Relaxed point defects in Zn2CdMgTe4 (I-4)

Each is one defect in a periodic cell, named by the atoms that it adds and removes. Nearby atoms may have rearranged, and its site needn't be the most stable one. Unless it was free, the lattice is the bulk crystal's, which may come from another functional.

One Zn vacancy (Cd8Mg8Te32Zn15), relaxed in r2SCAN:
63
Lattice="-12.6771 0 0 0 -12.6771 0 19.0156 19.0156 12.5111" pbc="T T T"
Zn -6.339 -12.677 -0.001
Zn -6.339 -6.339 0
Zn 0 -6.339 0.001
Cd -9.576 -9.579 0.059
Cd -3.101 -3.098 0.059
Te -1.34 -1.484 1.532
Te 1.34 1.484 1.532
Te -7.793 -7.921 1.571
Te -1.444 -7.923 1.575
Te -4.884 -4.756 1.571
Te 1.444 -4.754 1.575
Te -7.808 -1.563 1.573
Te -4.869 1.563 1.573
Mg -3.168 -6.35 3.11
Mg 3.168 -6.327 3.11
Zn -6.349 -3.157 3.116
Zn -0.053 -3.132 3.097
Mg -3.116 -0.035 3.09
Mg 3.116 0.035 3.09
Zn 0.053 3.132 3.097
Zn -6.328 3.157 3.116
Te -1.61 -4.623 4.673
Te 4.739 -4.615 4.675
Te -4.733 -1.716 4.666
Te 1.601 -1.731 4.672
Te -1.601 1.731 4.672
Te 4.733 1.716 4.666
Te -4.739 4.615 4.675
Te 1.61 4.623 4.673
Cd 0 0 6.239
Zn 9.5 -3.171 6.251
Cd 6.339 0 6.256
Zn 3.177 3.171 6.251
Zn 9.509 3.161 6.26
Cd 0 6.339 6.256
Cd 6.339 6.339 6.272
Zn 3.168 9.516 6.26
Te 1.723 1.599 7.836
Te 8.054 1.605 7.845
Te 4.607 4.738 7.839
Te 10.962 4.728 7.839
Te 1.716 7.949 7.839
Te 8.07 7.939 7.839
Te 4.623 11.072 7.845
Te 10.954 11.078 7.836
Mg 6.374 3.222 9.421
Mg 12.689 3.17 9.401
Zn 9.471 6.285 9.414
Zn 3.206 6.392 9.414
Mg 6.303 9.455 9.421
Mg 12.666 9.507 9.401
Zn 3.182 12.688 9.395
Zn 9.496 12.667 9.395
Te 14.262 4.895 10.936
Te 11.093 7.782 10.936
Te 7.902 11.207 10.938
Te 14.26 11.223 10.94
Te 4.775 14.147 10.938
Te 11.095 14.132 10.94
Te 7.822 4.999 10.979
Te 4.855 7.679 10.979
Cd 15.917 9.44 12.453
Cd 9.437 15.914 12.453
